Relaxed structures from a DFT study of As on Si's site next to Ge on Si's site in SiO2 (P3221)

They can include metastable forms, forms that only their symmetry keeps from distorting, and reference structures, such as a clean host or a free molecule. Many lattices were held, and may come from another functional. Learned potentials proposed many of the starting structures, and made any amorphous part.

A supercell with the defect (1 As, 1 Ge, 96 O and 46 Si atoms, charge -1), relaxed in r2SCAN:
144
Lattice="-12.2981 4.2602 0 -2.4596 -12.7805 0 7.3788 4.2602 10.8321" pbc="T T T"
Si -5.991 -10.473 0.028
Si -8.503 -6.267 0.035
O -12.049 -6.12 0.398
O -7.026 -6.012 0.643
O -2.156 -6.023 0.59
O -9.565 -1.816 0.63
O -7.068 2.573 0.608
O -4.537 -10.247 0.682
O -4.653 -1.755 0.665
O -11.998 2.522 0.68
O -7.102 -2.56 1.139
O -2.172 -2.458 1.138
O -4.598 1.818 1.15
O -9.437 -6.788 1.242
O -4.593 -6.795 1.164
O -12.026 -2.559 1.153
O -9.517 1.846 1.151
O -2.068 -10.595 1.796
Ge -11.095 -6.568 1.76
Si -1.194 -6.551 1.78
Si -6.046 -6.542 1.815
Si -8.556 -2.308 1.793
Si -3.619 -2.25 1.808
Si -10.978 1.988 1.814
Si -6.075 2.033 1.768
Si -3.64 -10.613 2.005
O -1.782 -7.881 2.447
O -9.102 -3.68 2.441
O -4.099 -3.657 2.434
O -11.449 0.541 2.366
O -6.616 0.634 2.374
O -6.607 -7.906 2.468
O -1.763 0.726 2.484
O -9.098 4.695 2.47
O -1.092 -5.398 2.917
O -8.433 -1.178 2.945
O -11.069 -5.381 3.045
O -5.953 -5.432 2.987
O -3.544 -1.145 2.986
O -6.019 3.11 2.973
O -3.9 -9.475 3.149
O 1.331 -1.248 3.068
Si -0.136 -4.262 3.534
Si -7.551 -8.525 3.627
Si -2.704 -8.487 3.628
Si -10.054 -4.268 3.614
Si -5.045 -4.253 3.604
Si -7.497 -0.017 3.567
Si -2.637 0.027 3.631
Si -10.022 4.175 3.684
O -1.028 -3.041 4.096
O -10.954 -3.084 4.238
O -6.007 -3.094 4.171
O -8.455 1.093 4.24
O -8.497 -7.384 4.265
O -3.476 -7.24 4.288
O -3.614 1.104 4.33
O 1.378 1.06 4.364
O -1.743 -9.182 4.735
O -6.513 -0.601 4.713
O -1.627 -0.571 4.744
O -9.093 -4.875 4.769
O 0.734 -4.855 4.762
O -4.135 -4.794 4.826
O -9.053 3.574 4.835
O -4.187 3.628 4.812
Si -1.077 -1.974 5.312
Si -8.557 -6.251 5.417
Si 1.272 -6.233 5.404
Si -6.048 -2.006 5.371
Si -8.513 2.183 5.434
Si 1.283 2.264 5.43
Si -3.593 -6.172 5.472
Si -3.634 2.257 5.46
O -7.089 -6.028 6.047
O 0.383 -1.778 5.973
O -9.565 -1.728 6.024
O -2.149 -5.935 6.147
O -4.597 -1.859 6.054
O -7.049 2.394 6.07
O -2.162 2.497 6.074
O 2.739 2.554 6.074
O -2.067 -2.519 6.447
O -7.126 -2.501 6.455
O -4.618 -6.773 6.566
O 0.294 -6.75 6.583
O 2.793 -2.588 6.604
O 0.304 1.805 6.635
O -7.095 6.048 6.595
O -4.587 1.764 6.669
Si -3.513 -2.377 7.147
Si -6.075 -6.527 7.208
Si -8.545 -2.257 7.163
Si 1.32 -2.287 7.19
Si 3.741 2.034 7.231
Si -1.146 -6.511 7.27
Si -6.068 1.95 7.277
Si -1.168 2.018 7.255
O -3.816 -3.887 7.664
O -9.072 -3.645 7.802
O 0.75 -3.647 7.836
O -1.685 -7.91 7.869
O -1.656 0.628 7.901
O 3.234 0.639 7.863
O -4.149 4.875 7.86
O -6.543 0.569 7.95
O -5.948 -5.392 8.339
O 3.808 -5.406 8.326
O -3.397 -1.263 8.313
O 1.37 -1.144 8.335
O -6.058 3.129 8.386
O 3.815 3.145 8.407
O -1.136 3.152 8.41
O -1.025 -5.457 8.487
Si -4.936 -4.204 8.81
Si 2.329 -8.494 9.011
O -5.678 -2.813 8.992
Si -2.598 -0.069 9.019
Si 2.293 -0.004 9.009
Si -5.078 4.24 9.023
Si -0.179 4.287 9.042
Si -0.111 -4.26 9.059
Si -7.542 -0.067 9.066
O 3.811 -3.129 9.627
O 1.364 1.151 9.649
O 1.441 -7.334 9.69
O -1.053 -3.122 9.696
O -3.578 1.049 9.659
O -5.977 5.396 9.694
O -1.084 5.47 9.66
O -4.168 -4.791 10.14
O 5.751 3.652 10.143
O 0.883 -4.824 10.203
O -1.666 -0.632 10.22
O 3.206 -0.639 10.18
O -4.141 3.569 10.154
O 0.74 3.643 10.21
O -6.754 -0.723 10.295
As -6.347 -2.412 10.782
Si 3.756 -2.027 10.803
Si -3.643 2.182 10.813
Si 1.278 2.252 10.829
Si 6.242 2.281 10.829
Si -1.161 6.622 10.799
